Relaxed point defects in TlDyP2Se6 (P21)

Each is one defect in a periodic cell, named by the atoms that it adds and removes. Nearby atoms may have rearranged, and its site needn't be the most stable one. Unless it was free, the lattice is the bulk crystal's, which may come from another functional.

P in place of one Tl atom (Dy6P13Se36Tl5, charge -5, atomic moments summing to 0.5 μB), loosely relaxed in r2SCAN+rVV10:
60
Lattice="6.7501 7.5198 0.0135 6.5805 0 10.1815 6.9197 -7.5198 -10.1546" pbc="T T T"
Se 10.8 -3.12 -8.471
P 12.411 -1.608 -8.334
Se 6.231 -5.927 -7.38
P 11.503 0.019 -7.097
Se 11.118 -0.719 -5.137
Tl 5.657 -3.874 -4.956
Tl 8.023 0.166 -5.014
Se 9.423 -4.557 -4.93
Tl 12.655 -3.699 -4.82
P 14.636 -0.45 -4.32
P 9.053 -3.748 -3.001
Se 5.813 1.893 -3.012
P 8.775 3.619 -2.891
Se 7.624 -2.115 -2.774
Se 12.85 -6.176 -2.593
Se 13.828 -1.588 -2.589
Se 12.872 1.651 -2.475
P 7.708 1.903 -1.762
Se 10.77 -3.153 -1.714
Se 2.799 0.549 -1.705
P 14.821 2.223 -1.731
Se 10.553 4.336 -1.707
Se 10.044 0.554 -1.646
Se 16.409 0.669 -1.637
Se 6.124 -0.441 -0.236
Dy 4.763 2.191 -0.17
Dy 15.459 -1.695 -0.057
Dy 8.881 -1.545 -0.088
Se 19.374 -0.643 -0.137
Se 14.302 -4.398 0.043
Se 12.805 -0.694 0.03
Dy 8.648 5.85 0.019
Dy 11.616 -5.459 0.069
Dy 11.577 2.085 0.075
Se 7.457 3.235 0.136
Se 14.43 3.218 0.217
P 5.545 -1.403 1.735
Se 2.98 0.674 1.678
Se 10.718 4.534 1.699
Se 10.67 -3.092 1.774
Se 16.363 0.648 1.816
Se 9.66 0.657 1.833
P 12.305 -1.604 1.98
Se 7.405 -2.197 2.547
Se 6.075 1.732 2.743
Se 14.12 -2.381 2.849
Se 7.332 5.313 2.752
Se 12.781 1.646 2.914
P 4.64 0.107 3.122
P 11.351 0.013 3.162
Se 9.573 2.539 5.002
Se 10.956 -0.857 5.074
Tl 7.796 0.015 5.052
Tl 12.242 4.095 5.119
Se 15.773 3.12 5.221
Se 9.629 6.011 5.324
P 8.836 3.991 6.472
Se 14.068 5.376 7.467
P 7.912 2.227 8.149
Se 10.275 4.378 8.353

P in place of one Se atom (Dy6P13Se35Tl6, charge +1), relaxed in r2SCAN+rVV10:
60
Lattice="6.7501 7.5198 0.0135 6.5805 0 10.1815 6.9197 -7.5198 -10.1546" pbc="T T T"
P 12.398 -1.584 -8.366
Se 10.799 -3.108 -8.315
Se 6.334 -5.821 -7.589
P 11.618 0.127 -7.169
Se 11.383 -0.545 -5.157
Tl 8.117 0.004 -5.151
Tl 14.825 0.016 -5.161
Se 9.138 -4.431 -5.041
Tl 5.603 -3.807 -5.021
Tl 12.243 -3.787 -4.981
P 8.838 -3.728 -3.037
P 8.93 3.809 -3.024
Se 7.417 -2.129 -2.732
Se 12.86 1.429 -2.605
Se 6.158 1.452 -2.624
Se 13.971 -2.541 -2.172
Se 10.59 -3.128 -1.797
Se 16.315 0.582 -1.767
P 14.73 2.135 -1.785
P 8.042 2.151 -1.802
Se 9.644 0.631 -1.732
Se 10.652 4.42 -1.739
Se 2.902 0.636 -1.591
P 14.077 -3.99 -0.302
Se 19.335 -0.69 -0.192
Se 5.909 -0.611 -0.151
Dy 11.497 -5.432 -0.065
Se 12.704 -0.586 -0.09
Dy 8.672 -1.668 -0.005
Dy 8.672 5.824 0.008
Dy 4.878 2.114 0.073
Dy 11.55 2.11 0.056
Dy 15.55 -1.574 0.186
Se 7.643 3.087 0.174
Se 14.365 3.084 0.188
Se 10.625 -3.103 1.724
P 5.475 -1.569 1.819
P 12.233 -1.594 1.848
Se 2.873 0.699 1.803
Se 9.611 0.659 1.806
Se 10.621 4.435 1.78
Se 16.385 0.75 1.868
Se 7.343 5.234 2.632
Se 7.318 -2.327 2.671
Se 14.065 -2.326 2.735
Se 6.074 1.681 2.786
Se 12.786 1.653 2.793
P 4.618 0.088 3.058
P 11.349 0.052 3.074
Tl 7.963 0.014 4.938
Se 11.082 6.854 5.041
Se 11.07 -0.685 5.059
Se 8.94 3.395 5.108
Se 15.776 3.114 5.157
Tl 12.265 3.763 5.202
P 8.794 3.691 7.18
Se 6.027 1.316 7.447
Se 14.094 5.426 7.435
P 7.855 2.073 8.343
Se 10.473 4.456 8.424

P in place of one Se atom (Dy6P13Se35Tl6, charge +3), loosely relaxed in r2SCAN+rVV10:
60
Lattice="6.7501 7.5198 0.0135 6.5805 0 10.1815 6.9197 -7.5198 -10.1546" pbc="T T T"
Se 10.726 -3.22 -8.469
P 12.311 -1.705 -8.31
P 11.279 -0.124 -7.152
Se 12.645 1.523 -7.049
P 10.155 -3.278 -5.183
Tl 14.949 0.01 -5.192
Tl 7.844 0.181 -5.161
Tl 12.759 -4.285 -4.973
Se 10.911 -1.092 -5.018
Tl 5.387 -3.529 -4.924
P 9.255 -3.42 -3.041
P 8.85 3.872 -2.985
Se 7.627 -2.02 -2.852
Se 14.119 -2.133 -2.836
Se 12.993 1.553 -2.744
Se 12.846 -6.126 -2.554
Se 6.191 1.458 -2.6
P 14.93 2.21 -2.005
Se 16.456 0.625 -1.799
Se 10.633 4.514 -1.805
Se 9.702 0.725 -1.724
P 8.052 2.194 -1.747
Se 10.808 -2.942 -1.561
Se 5.934 -0.652 -0.186
Se 12.689 -0.602 -0.12
Dy 15.357 -1.719 -0.029
Se 19.38 -0.637 -0.015
Dy 4.821 2.04 0.001
Dy 11.669 2.172 -0.046
Se 14.534 3.15 -0.014
Dy 8.683 5.852 0.009
Dy 11.443 -5.421 0.141
Dy 8.745 -1.569 0.058
Se 7.587 3.112 0.22
Se 14.277 -4.474 0.258
Se 10.59 4.389 1.723
P 5.47 -1.652 1.765
Se 2.846 0.623 1.811
Se 16.19 0.57 1.775
Se 9.659 0.765 1.783
Se 10.624 -3.03 1.873
P 12.253 -1.539 1.866
Se 7.317 -2.403 2.611
Se 14.09 -2.348 2.701
Se 12.862 1.766 2.676
Se 6.093 1.557 2.754
Se 7.158 5.14 2.883
P 4.6 -0.033 3.028
P 11.405 0.183 3.018
Tl 7.95 -0.249 5.027
Se 11.133 -0.421 5.06
Se 11.097 6.819 5.05
Se 8.832 2.994 5.159
Se 15.673 3.196 5.177
Tl 12.149 3.685 5.195
P 8.64 3.779 7.175
Se 13.932 5.399 7.535
Se 9.437 0.631 8.433
P 7.81 2.117 8.439
Se 10.4 4.401 8.359

P in place of one Se atom (Dy6P13Se35Tl6, charge -3), loosely relaxed in r2SCAN+rVV10:
60
Lattice="6.7501 7.5198 0.0135 6.5805 0 10.1815 6.9197 -7.5198 -10.1546" pbc="T T T"
P 12.208 -1.855 -8.695
Se 10.462 -3.337 -8.07
Se 6.119 -5.921 -7.419
P 11.544 -0.14 -7.31
Tl 14.749 -0.002 -5.314
Se 11.211 -0.698 -5.24
Tl 12.34 -3.62 -5.113
Se 9.182 -4.406 -4.978
Tl 8.061 -0.207 -4.985
Tl 5.753 -3.76 -4.812
P 8.819 -3.594 -3.001
P 8.925 3.798 -3.023
Se 12.98 -5.824 -2.854
P 7.432 -2.132 -2.688
Se 14.319 -2.019 -2.72
Se 12.943 1.385 -2.597
Se 6.111 1.508 -2.576
P 14.835 2.149 -1.796
P 8.017 2.175 -1.775
Se 10.679 4.394 -1.771
Se 10.629 -3.103 -1.75
Se 9.622 0.642 -1.74
Se 16.441 0.623 -1.731
Se 19.885 -0.169 -0.161
Dy 8.615 -1.71 -0.096
Se 12.666 -0.654 -0.127
Se 5.851 -0.561 -0.146
Dy 11.594 -5.452 -0.028
Dy 11.594 2.066 0.023
Dy 8.67 5.914 0.009
Dy 15.475 -1.687 0.127
Se 14.292 -4.329 0.156
Dy 4.723 2.227 0.183
Se 14.352 3.043 0.199
Se 7.608 3.139 0.196
Se 10.56 -3.122 1.721
P 5.466 -1.579 1.808
P 12.159 -1.619 1.827
Se 16.34 0.619 1.75
Se 9.589 0.679 1.759
Se 10.637 4.408 1.757
Se 2.817 0.605 1.867
Se 7.191 5.117 2.549
Se 13.99 -2.378 2.704
Se 7.331 -2.275 2.657
Se 6.034 1.648 2.8
Se 12.775 1.607 2.786
P 11.299 0.036 3.048
P 4.594 0.039 3.076
Se 10.994 -0.715 5.021
Tl 7.868 0.108 5.066
Se 11.076 6.822 5.075
Se 15.8 3.037 5.188
Se 9.188 3.189 5.22
Tl 12.351 3.756 5.196
P 8.832 3.901 7.212
Se 14.099 5.435 7.489
P 7.861 2.256 8.355
Se 9.505 0.753 8.489
Se 10.547 4.516 8.575

P in place of one Se atom (Dy6P13Se35Tl6, charge +2, atomic moments summing to 0.6 μB), relaxed in r2SCAN+rVV10:
60
Lattice="6.7501 7.5198 0.0135 6.5805 0 10.1815 6.9197 -7.5198 -10.1546" pbc="T T T"
Se 10.737 -3.224 -8.437
P 12.329 -1.713 -8.309
P 11.281 -0.153 -7.131
Se 12.651 1.495 -7.023
P 9.895 -3.274 -5.219
Tl 14.96 -0.053 -5.169
Tl 7.847 0.177 -5.164
Tl 12.712 -4.207 -4.952
Se 10.912 -1.143 -5.039
Tl 5.442 -3.544 -4.915
P 9.156 -3.379 -3.071
P 8.868 3.873 -2.998
Se 14.192 -2.148 -2.771
Se 7.554 -1.965 -2.769
Se 12.97 1.538 -2.746
Se 6.185 1.462 -2.61
Se 12.865 -6.143 -2.48
P 14.901 2.23 -2.016
Se 16.449 0.664 -1.803
P 8.051 2.196 -1.769
Se 10.635 4.509 -1.789
Se 2.873 0.613 -1.72
Se 9.696 0.72 -1.739
Se 10.766 -2.944 -1.626
Se 5.898 -0.68 -0.192
Se 12.695 -0.6 -0.148
Dy 15.379 -1.73 -0.017
Dy 8.718 -1.574 0.033
Se 19.367 -0.632 -0.025
Dy 4.83 2.029 0.013
Dy 11.649 2.163 -0.043
Se 14.494 3.155 -0.021
Dy 8.669 5.854 0.023
Dy 11.469 -5.43 0.124
Se 7.593 3.114 0.198
Se 14.297 -4.471 0.281
Se 10.585 4.38 1.735
Se 10.621 -3.039 1.824
P 5.46 -1.656 1.77
P 12.242 -1.537 1.832
Se 2.842 0.627 1.821
Se 16.205 0.56 1.778
Se 9.643 0.757 1.771
Se 7.32 -2.392 2.605
Se 14.06 -2.334 2.709
Se 6.103 1.546 2.695
Se 12.845 1.76 2.673
Se 7.214 5.139 2.819
P 4.616 -0.011 3.018
P 11.393 0.17 3.001
Se 11.122 -0.468 5.031
Tl 7.927 -0.162 5.009
Se 11.123 6.85 5.049
Se 8.995 3.008 5.206
Se 15.732 3.194 5.173
Tl 12.183 3.73 5.201
P 8.711 3.759 7.198
Se 13.962 5.414 7.516
Se 10.447 4.39 8.429
P 7.839 2.114 8.464

Se in place of one Dy atom (Dy5P12Se37Tl6, charge +1), loosely relaxed in r2SCAN+rVV10:
60
Lattice="6.7501 7.5198 0.0135 6.5805 0 10.1815 6.9197 -7.5198 -10.1546" pbc="T T T"
Se 10.811 -3.114 -8.405
P 12.401 -1.587 -8.334
Se 6.145 -5.806 -7.32
P 11.52 0.036 -7.07
Tl 14.838 -0.062 -5.156
Tl 8.099 0.067 -5.227
Se 9.193 -4.395 -5.058
Tl 12.503 -3.813 -5.087
Se 11.26 -0.717 -5.094
Tl 5.509 -3.688 -4.964
P 8.89 -3.798 -3.076
P 8.897 3.822 -3.013
Se 7.47 -2.137 -2.694
Se 14.177 -2.098 -2.679
Se 12.822 -5.978 -2.56
Se 6.192 1.405 -2.638
Se 12.891 1.509 -2.564
P 8.051 2.136 -1.792
Se 10.641 4.465 -1.771
Se 10.613 -3.067 -1.74
Se 9.689 0.648 -1.74
Se 16.4 0.65 -1.665
P 14.784 2.133 -1.726
Se 8.73 -1.954 -0.481
Se 5.893 -0.697 -0.164
Se 12.662 -0.549 -0.16
Se 19.419 -0.603 -0.104
Dy 15.414 -1.688 0.042
Dy 4.855 2.046 0.012
Dy 8.701 5.872 0.003
Dy 11.589 -5.434 0.14
Dy 11.46 2.165 0.094
Se 14.351 -4.417 0.236
Se 7.645 3.083 0.171
Se 14.429 3.24 0.279
Se 10.553 -3.001 1.662
P 5.49 -1.638 1.823
P 12.2 -1.517 1.79
Se 2.876 0.671 1.789
Se 10.576 4.419 1.793
Se 16.352 0.626 1.855
Se 9.62 0.82 1.941
Se 14.011 -2.322 2.677
Se 6.087 1.602 2.727
Se 12.928 1.713 2.716
Se 7.33 5.192 2.669
Se 7.257 -2.42 2.774
P 4.621 0.025 3.034
P 11.395 0.164 3.026
Se 11.197 -0.56 5.041
Tl 7.967 -0.039 4.979
Se 11.071 6.85 5.047
Se 8.963 3.111 5.176
Se 15.811 3.15 5.154
Tl 12.149 3.738 5.179
P 8.708 3.83 7.172
Se 14.007 5.374 7.469
Se 9.42 0.659 8.419
P 7.827 2.187 8.405
Se 10.45 4.426 8.426

Se in place of one Dy atom (Dy5P12Se37Tl6, charge -1), loosely relaxed in r2SCAN+rVV10:
60
Lattice="6.7501 7.5198 0.0135 6.5805 0 10.1815 6.9197 -7.5198 -10.1546" pbc="T T T"
Se 10.801 -3.111 -8.395
P 12.43 -1.614 -8.34
Se 6.255 -5.91 -7.383
P 11.555 0.02 -7.096
Tl 8.08 -0.045 -5.252
Tl 5.531 -3.76 -5.118
Se 11.257 -0.716 -5.112
Tl 14.822 0.042 -5.116
Se 9.007 -4.255 -4.988
Tl 12.301 -3.874 -4.97
P 8.874 3.836 -3.065
P 9.072 -3.743 -2.912
Se 14.22 -2.119 -2.721
Se 7.671 -1.987 -2.557
Se 6.153 1.392 -2.606
Se 12.971 1.521 -2.606
Se 10.962 -3.301 -1.974
Se 9.726 0.775 -1.808
P 7.944 2.263 -1.816
Se 10.639 4.339 -1.798
Se 16.396 0.643 -1.659
Se 2.928 0.699 -1.698
P 14.807 2.195 -1.66
Se 8.648 -0.961 -0.638
Se 12.659 -0.635 -0.158
Se 5.231 -0.842 -0.128
Se 19.483 -0.639 -0.105
Dy 15.424 -1.657 0.024
Dy 8.925 5.911 0.042
Dy 11.591 -5.439 0.06
Dy 4.794 2.051 0.079
Dy 11.714 2.098 0.128
Se 14.348 -4.409 0.171
Se 7.574 3.163 0.156
Se 14.392 3.179 0.244
Se 10.648 -3.157 1.782
P 12.179 -1.642 1.79
Se 16.392 0.664 1.843
Se 9.659 0.761 1.835
P 5.309 -1.686 1.912
Se 2.747 0.757 1.948
Se 10.523 4.248 1.926
Se 14.091 -2.297 2.636
Se 7.183 -2.308 2.732
Se 6.062 1.52 2.678
Se 7.338 5.161 2.693
Se 12.883 1.602 2.82
P 11.373 0.048 3.034
P 4.519 0.034 3.095
Tl 7.925 -0.014 4.916
Se 11.066 -0.694 5.028
Se 15.712 3.081 5.127
Se 11.026 6.932 5.144
Se 9.036 3.106 5.158
Tl 12.197 3.806 5.188
P 8.748 3.816 7.144
Se 14.117 5.503 7.436
Se 6.062 1.325 7.52
P 7.862 2.162 8.362
Se 10.474 4.416 8.436

Se in place of one Dy atom (Dy5P12Se37Tl6, charge -3), relaxed in r2SCAN+rVV10:
60
Lattice="6.7501 7.5198 0.0135 6.5805 0 10.1815 6.9197 -7.5198 -10.1546" pbc="T T T"
Se 10.829 -3.12 -8.444
P 12.445 -1.613 -8.346
Se 6.242 -5.917 -7.365
P 11.543 0.007 -7.109
Tl 5.497 -3.741 -5.082
Se 11.233 -0.744 -5.134
Tl 8.046 -0.01 -5.075
Tl 14.808 0.088 -5.114
Tl 12.233 -3.895 -4.958
Se 8.979 -4.218 -4.936
P 8.851 3.904 -3.081
P 9.024 -3.713 -2.841
Se 14.212 -2.102 -2.733
Se 6.245 1.414 -2.591
Se 12.976 1.527 -2.638
Se 7.626 -1.992 -2.401
Se 9.929 0.983 -2.057
Se 10.951 -3.319 -1.928
P 8.15 2.2 -1.86
Se 10.658 4.502 -1.906
Se 16.455 0.578 -1.684
P 14.838 2.137 -1.685
Se 8.426 -1.307 -0.343
Se 5.184 -0.852 -0.134
Se 12.656 -0.656 -0.145
Se 19.505 -0.621 -0.098
Dy 15.412 -1.651 0.017
Dy 4.899 2.031 0.025
Dy 11.643 2.09 0.024
Dy 8.938 5.919 -0.006
Dy 11.563 -5.43 0.059
Se 7.668 3.145 0.103
Se 14.338 -4.401 0.174
Se 14.392 2.954 0.262
Se 10.685 -3.177 1.833
P 12.191 -1.633 1.816
Se 9.645 0.703 1.826
Se 16.381 0.661 1.835
P 5.291 -1.713 1.912
Se 2.748 0.783 1.925
Se 10.488 4.241 1.869
Se 14.12 -2.266 2.648
Se 6.091 1.501 2.654
Se 7.335 5.159 2.707
Se 7.109 -2.369 2.819
Se 12.86 1.626 2.831
P 11.361 0.073 3.03
P 4.515 0.038 3.059
Tl 7.954 -0.052 4.896
Se 11.09 -0.676 5.039
Se 4.264 -0.525 5.109
Se 15.649 3.229 5.062
Se 9.018 3.109 5.158
Tl 12.201 3.795 5.233
P 8.741 3.835 7.139
Se 14.052 5.543 7.436
Se 6.08 1.344 7.525
P 7.877 2.181 8.366
Se 10.476 4.42 8.422
Se 9.528 0.722 8.46

Se in place of one Dy atom (Dy5P12Se37Tl6, charge -2, atomic moments summing to 0.6 μB), loosely relaxed in r2SCAN+rVV10:
60
Lattice="6.7501 7.5198 0.0135 6.5805 0 10.1815 6.9197 -7.5198 -10.1546" pbc="T T T"
Se 10.817 -3.122 -8.421
P 12.434 -1.613 -8.35
Se 6.267 -5.929 -7.388
P 11.55 0.015 -7.109
Tl 5.471 -3.764 -5.144
Se 11.238 -0.719 -5.128
Tl 8.047 -0.002 -5.141
Tl 14.813 0.064 -5.116
Se 8.985 -4.24 -4.977
Tl 12.253 -3.88 -4.978
P 8.865 3.865 -3.07
P 9.05 -3.741 -2.891
Se 14.205 -2.113 -2.725
Se 6.218 1.407 -2.588
Se 12.972 1.531 -2.613
Se 7.641 -2.015 -2.466
Se 10.961 -3.313 -1.977
Se 9.833 0.878 -1.9
Se 10.652 4.439 -1.858
P 8.08 2.212 -1.82
Se 16.427 0.608 -1.682
P 14.827 2.157 -1.673
Se 8.513 -1.214 -0.457
Se 12.656 -0.642 -0.154
Se 5.192 -0.846 -0.129
Se 19.49 -0.627 -0.108
Dy 15.416 -1.65 0.021
Dy 4.86 2.051 0.043
Dy 8.935 5.917 0.013
Dy 11.588 -5.433 0.055
Dy 11.662 2.103 0.075
Se 7.632 3.161 0.134
Se 14.348 -4.403 0.173
Se 14.404 3.042 0.264
Se 10.691 -3.168 1.82
P 12.201 -1.626 1.806
Se 9.653 0.726 1.843
Se 16.393 0.675 1.832
P 5.293 -1.694 1.912
Se 2.756 0.783 1.933
Se 10.502 4.246 1.906
Se 14.12 -2.264 2.646
Se 6.086 1.508 2.653
Se 7.338 5.172 2.692
Se 7.14 -2.342 2.772
Se 12.862 1.625 2.837
P 11.369 0.061 3.041
P 4.52 0.045 3.079
Tl 7.942 -0.038 4.909
Se 11.082 -0.688 5.042
Se 15.655 3.16 5.085
Se 11.021 6.972 5.137
Se 9.016 3.112 5.152
Tl 12.191 3.803 5.228
P 8.738 3.828 7.137
Se 14.085 5.517 7.446
Se 6.073 1.336 7.519
P 7.87 2.174 8.363
Se 10.468 4.426 8.425
Se 9.524 0.719 8.466

Se in place of one Tl atom (Dy6P12Se37Tl5, charge +1), relaxed in r2SCAN+rVV10:
60
Lattice="6.7501 7.5198 0.0135 6.5805 0 10.1815 6.9197 -7.5198 -10.1546" pbc="T T T"
Se 10.795 -3.146 -8.41
P 12.385 -1.61 -8.318
Se 6.18 -5.915 -7.311
P 11.482 0.003 -7.061
Tl 8.048 0.043 -5.219
Se 15.5 0.703 -5.196
Se 9.26 -4.503 -5.058
Se 11.12 -0.786 -5.11
Tl 5.497 -3.819 -4.977
Tl 12.623 -3.671 -4.958
P 8.875 3.813 -3.032
P 8.922 -3.779 -2.898
Se 7.509 -2.17 -2.821
Se 14.307 -2.026 -2.776
Se 6.16 1.426 -2.669
Se 12.876 -6.059 -2.594
Se 12.917 1.373 -2.612
P 8.025 2.141 -1.808
Se 10.627 4.419 -1.789
Se 10.676 -3.12 -1.736
Se 9.635 0.629 -1.748
P 14.764 2.062 -1.736
Se 16.433 0.634 -1.606
Se 5.91 -0.666 -0.184
Se 12.626 -0.674 -0.138
Se 19.376 -0.638 -0.109
Dy 4.836 2.101 -0.052
Dy 8.691 -1.669 0.006
Dy 15.431 -1.69 0.033
Dy 11.55 2.068 0.021
Dy 8.633 5.84 -0.037
Dy 11.583 -5.45 0.134
Se 14.349 -4.426 0.186
Se 7.613 3.073 0.167
Se 14.338 3.097 0.185
Se 2.828 0.714 1.598
Se 10.572 4.411 1.741
Se 10.582 -3.115 1.793
P 5.438 -1.624 1.776
P 12.204 -1.616 1.84
Se 9.581 0.648 1.802
Se 16.339 0.639 1.849
Se 14.054 -2.353 2.691
Se 7.268 -2.321 2.681
Se 7.345 5.259 2.683
Se 6.018 1.645 2.757
Se 12.748 1.659 2.774
P 4.516 0.126 2.857
P 11.326 0.038 3.057
Se 11.045 -0.698 5.046
Se 10.609 7.065 5.013
Tl 7.986 0.031 5.074
Se 15.708 3.131 5.136
Se 9.048 3.097 5.16
Tl 12.201 3.713 5.202
P 8.746 3.833 7.155
Se 13.997 5.386 7.465
Se 9.445 0.643 8.383
P 7.845 2.169 8.362
Se 10.486 4.414 8.422

Se in place of one Tl atom (Dy6P12Se37Tl5, charge -1), relaxed in r2SCAN+rVV10:
60
Lattice="6.7501 7.5198 0.0135 6.5805 0 10.1815 6.9197 -7.5198 -10.1546" pbc="T T T"
Se 10.781 -3.151 -8.447
P 12.364 -1.609 -8.381
Se 6.094 -5.904 -7.467
P 11.441 -0.003 -7.145
Se 11.154 -0.792 -5.181
Tl 8.053 0.019 -5.206
Se 9.645 -4.31 -5.048
Tl 12.799 -3.702 -5.036
Tl 5.586 -3.954 -4.927
Se 8.094 -6.042 -4.707
P 9.052 -3.618 -2.969
P 8.891 3.794 -3.012
Se 7.52 -2.115 -2.826
Se 14.305 -2.032 -2.778
Se 12.875 -6.037 -2.627
Se 6.156 1.425 -2.64
Se 12.689 1.322 -2.479
P 14.8 1.98 -2.256
P 8.012 2.146 -1.773
Se 10.72 -2.983 -1.693
Se 9.605 0.628 -1.658
Se 16.469 0.584 -1.715
Se 10.62 4.418 -1.748
Se 5.893 -0.685 -0.186
Se 19.358 -0.629 -0.165
Se 12.651 -0.677 -0.089
Se 14.429 2.984 -0.079
Dy 8.608 -1.789 0.023
Dy 15.419 -1.681 0.002
Dy 4.815 2.05 0.011
Dy 8.656 5.87 -0.008
Dy 11.457 -5.44 0.078
Dy 11.619 2.072 0.083
Se 14.299 -4.412 0.187
Se 7.575 3.119 0.177
Se 2.856 0.663 1.743
Se 10.57 4.396 1.747
Se 10.559 -3.132 1.809
P 5.434 -1.621 1.797
Se 9.6 0.626 1.823
Se 16.258 0.609 1.801
P 12.2 -1.647 1.874
Se 7.271 -2.392 2.647
Se 7.325 5.295 2.64
Se 14.037 -2.405 2.735
Se 6.031 1.605 2.725
Se 12.773 1.639 2.792
P 4.563 0.024 3.04
P 11.333 0.023 3.085
Tl 7.861 -0.035 4.982
Se 10.981 6.826 5.012
Se 11.046 -0.721 5.063
Se 9.077 3.054 5.191
Se 15.731 3.092 5.169
Tl 12.197 3.789 5.206
P 8.754 3.827 7.168
Se 14.033 5.392 7.458
Se 9.428 0.652 8.434
P 7.827 2.181 8.375
Se 10.487 4.39 8.437

Se in place of one Tl atom (Dy6P12Se37Tl5, charge -3), loosely relaxed in r2SCAN+rVV10:
60
Lattice="6.7501 7.5198 0.0135 6.5805 0 10.1815 6.9197 -7.5198 -10.1546" pbc="T T T"
Se 10.701 -3.132 -8.431
P 12.341 -1.645 -8.352
Se 6.112 -5.858 -7.497
P 11.448 0.032 -7.144
Se 14.648 0.055 -5.412
Se 11.02 -0.717 -5.194
Tl 7.966 0.043 -5.092
Se 8.9 -5.322 -4.957
Tl 5.874 -3.873 -4.964
Tl 12.322 -3.719 -4.77
Se 14.416 -1.443 -3.519
P 9.095 -3.631 -3.169
P 8.927 3.809 -2.992
Se 7.54 -2.071 -2.713
Se 12.932 -6.134 -2.551
Se 6.162 1.452 -2.586
Se 12.898 1.588 -2.543
P 14.868 2.3 -1.887
P 8.056 2.147 -1.77
Se 9.689 0.659 -1.714
Se 16.4 0.692 -1.671
Se 10.624 4.439 -1.681
Se 2.901 0.484 -1.594
Se 10.742 -3.059 -1.542
Se 12.748 -0.622 -0.164
Se 19.381 -0.672 -0.127
Se 5.98 -0.605 -0.108
Dy 11.582 -5.405 0.013
Dy 8.737 -1.691 -0.003
Dy 15.488 -1.641 -0.012
Dy 4.757 2.063 0.04
Dy 11.662 2.127 0.03
Se 14.354 -4.358 0.132
Se 14.402 3.161 0.146
Dy 8.641 5.813 0.068
Se 7.588 3.065 0.204
Se 16.335 0.656 1.727
Se 10.655 -3.058 1.845
P 5.515 -1.57 1.847
P 12.27 -1.57 1.823
Se 2.869 0.572 1.773
Se 9.655 0.697 1.78
Se 10.664 4.416 1.783
Se 7.356 -2.309 2.713
Se 14.117 -2.283 2.693
Se 7.216 5.075 2.69
Se 5.95 1.703 2.815
Se 12.835 1.69 2.758
P 11.392 0.088 3.038
P 4.589 0.028 3.104
Se 11.079 -0.649 5.011
Tl 7.816 0.049 5.081
Se 11.179 6.765 5.081
Se 8.905 3.072 5.168
Se 15.874 3.123 5.211
Tl 11.991 3.7 5.238
P 8.443 4.009 7.103
Se 14.019 5.353 7.481
P 7.951 2.167 8.318
Se 10.331 4.442 8.347

Se in place of one Tl atom (Dy6P12Se37Tl5, charge -2, atomic moments summing to 0.6 μB), loosely relaxed in r2SCAN+rVV10:
60
Lattice="6.7501 7.5198 0.0135 6.5805 0 10.1815 6.9197 -7.5198 -10.1546" pbc="T T T"
Se 10.798 -3.113 -8.464
P 12.383 -1.569 -8.39
Se 6.064 -5.855 -7.468
P 11.434 0.028 -7.155
Se 11.143 -0.774 -5.201
Tl 8.039 -0.03 -5.179
Se 9.709 -4.268 -5.037
Tl 12.798 -3.667 -5.017
Tl 5.598 -4.013 -4.787
Se 8.036 -6.04 -4.723
P 8.864 3.786 -3.01
P 9.188 -3.645 -2.944
Se 7.601 -2.153 -2.839
Se 14.361 -2.002 -2.812
Se 12.868 -6.005 -2.636
Se 6.124 1.436 -2.637
Se 12.635 1.086 -2.49
P 14.757 1.962 -2.333
P 7.983 2.145 -1.759
Se 10.61 4.395 -1.761
Se 10.841 -2.87 -1.686
Se 9.562 0.626 -1.659
Se 16.459 0.588 -1.706
Se 5.892 -0.678 -0.189
Se 19.396 -0.57 -0.161
Se 12.672 -0.709 -0.06
Se 14.361 3.02 -0.065
Dy 8.61 -1.828 -0.004
Dy 15.442 -1.651 -0.018
Dy 4.802 2.049 0.016
Dy 11.659 2.033 0.036
Dy 8.662 5.87 -0.01
Dy 11.421 -5.382 0.051
Se 14.303 -4.387 0.178
Se 7.544 3.137 0.186
Se 2.839 0.665 1.74
Se 10.591 4.383 1.726
Se 10.525 -3.137 1.834
P 5.434 -1.611 1.797
Se 9.607 0.605 1.807
Se 16.254 0.62 1.777
P 12.202 -1.682 1.908
Se 7.332 5.317 2.645
Se 7.266 -2.341 2.679
Se 6.004 1.614 2.74
Se 14.023 -2.452 2.79
Se 12.783 1.608 2.774
P 4.544 0.023 3.04
P 11.327 0.007 3.089
Tl 7.843 -0.023 4.993
Se 10.955 6.811 5.006
Se 11.023 -0.732 5.069
Se 9.104 3.043 5.186
Se 15.694 3.081 5.173
Tl 12.226 3.766 5.168
P 8.778 3.832 7.157
Se 14.02 5.397 7.463
Se 9.415 0.656 8.434
P 7.825 2.202 8.368
Se 10.506 4.375 8.445
